Relaxed structures: I4/mmm In(001) on Fm-3m Rh2P(111)

6 cells of In(001) on 5 of Rh2P(111), with [010] along [1-21]; the film is strained by +1.8% and −2.0% in the plane and +0.7% along its normal. The learned potential PET-MAD placed the film on the substrate, for up to three pairs of terminations. DFT then relaxed up to 6 Å on each side of the interface, with the rest of the substrate held and the rest of the film rigid, and the same atoms of each slab alone.

The interface (In30P20Rh40), relaxed in r2SCAN+rVV10:
90
Lattice="0 6.7336 0 -9.7192 -3.3668 0 0 0 35.84" pbc="T T F"
Rh -9.716 -1.126 6.759
Rh -5.828 -1.126 6.759
Rh -7.772 2.241 6.759
Rh -3.885 2.241 6.759
Rh -1.941 5.608 6.759
P -7.773 -0.003 7.482
P -3.886 -0.003 7.482
P -9.717 3.364 7.482
P -5.83 3.364 7.482
P -1.942 3.364 7.482
Rh -7.773 -2.246 8.295
Rh -9.717 1.121 8.295
Rh -5.829 1.121 8.295
Rh -1.942 1.121 8.295
Rh -3.886 4.487 8.295
Rh -7.775 0 9.86
Rh -3.887 0 9.86
Rh 0.001 0 9.86
Rh -5.831 3.366 9.86
Rh -1.943 3.367 9.86
P -7.776 -2.243 10.651
P -5.832 1.124 10.651
P -1.944 1.124 10.651
P -3.888 4.49 10.651
P -0.001 4.49 10.651
Rh -5.832 -1.122 11.435
Rh -7.775 2.244 11.435
Rh -3.888 2.244 11.435
Rh 0 2.244 11.435
Rh -1.944 5.611 11.435
Rh -7.779 -2.243 13.024
Rh -9.713 1.121 13.02
Rh -5.828 1.117 13.014
Rh -1.942 1.119 13.018
Rh -3.877 4.495 13.026
P -9.707 -1.122 13.819
P -5.826 -1.115 13.816
P -7.78 2.242 13.808
P -3.874 2.245 13.808
P -1.944 5.612 13.821
Rh -7.761 0.006 14.617
Rh -3.888 0.013 14.621
Rh -0.014 0.001 14.609
Rh -5.828 3.365 14.57
Rh -1.919 3.365 14.604
Rh -5.819 -1.153 16.22
Rh -9.672 -1.129 16.23
Rh -7.781 2.273 16.2
Rh -3.871 2.287 16.206
Rh -1.976 5.598 16.229
P -9.713 -3.362 16.946
P -5.825 3.361 16.88
P -1.929 3.372 16.94
P -7.753 0.017 16.97
P -3.89 0.026 16.974
Rh -5.823 1.116 17.752
Rh -1.921 1.122 17.794
Rh -0.006 4.492 17.812
Rh -7.728 -2.265 17.925
Rh -3.913 4.486 17.948
In -9.466 -0.994 19.571
In -5.825 -0.778 19.629
In -2.091 5.76 19.554
In -5.754 2.943 19.736
In -8.684 2.527 19.829
In -2.824 2.579 19.828
In -0.894 0.531 22.024
In -7.35 0.609 22.008
In -0.839 3.925 22.048
In -4.056 4.405 22.036
In -4.137 0.865 22.068
In -7.34 4.116 22.14
In -8.889 -0.788 24.469
In -5.649 -0.788 24.469
In -2.409 -0.788 24.469
In -8.889 2.579 24.469
In -5.649 2.579 24.469
In -2.409 2.579 24.469
In -7.269 -2.48 26.816
In -7.269 0.887 26.816
In -4.029 0.887 26.816
In -0.789 0.887 26.816
In -4.029 4.254 26.816
In -0.789 4.254 26.816
In -8.888 -0.792 29.18
In -5.648 -0.792 29.18
In -2.409 -0.792 29.18
In -8.888 2.574 29.18
In -5.648 2.574 29.18
In -2.409 2.575 29.18

The strained slab of I4/mmm In(001) alone (In30), relaxed in r2SCAN+rVV10:
30
Lattice="0 6.7336 0 -9.7192 -3.3668 0 0 0 23.04" pbc="T T F"
In -8.985 -0.968 6.753
In -5.745 -0.961 6.755
In -8.986 2.405 6.75
In -5.747 2.406 6.752
In -2.508 2.402 6.751
In -2.502 5.787 6.753
In -7.354 0.736 9.132
In -4.114 0.744 9.138
In -0.87 0.743 9.14
In -7.347 4.101 9.135
In -4.105 4.11 9.128
In -0.872 4.107 9.127
In -8.923 -0.897 11.524
In -5.684 -0.897 11.524
In -8.923 2.47 11.524
In -5.684 2.47 11.524
In -2.444 2.47 11.524
In -2.444 5.837 11.524
In -7.303 0.778 13.87
In -4.064 0.778 13.87
In -0.824 0.778 13.87
In -7.303 4.145 13.87
In -4.064 4.145 13.87
In -0.824 4.145 13.87
In -8.923 -0.902 16.234
In -5.683 -0.902 16.234
In -8.923 2.465 16.234
In -5.683 2.465 16.234
In -2.443 2.465 16.234
In -2.443 5.832 16.234
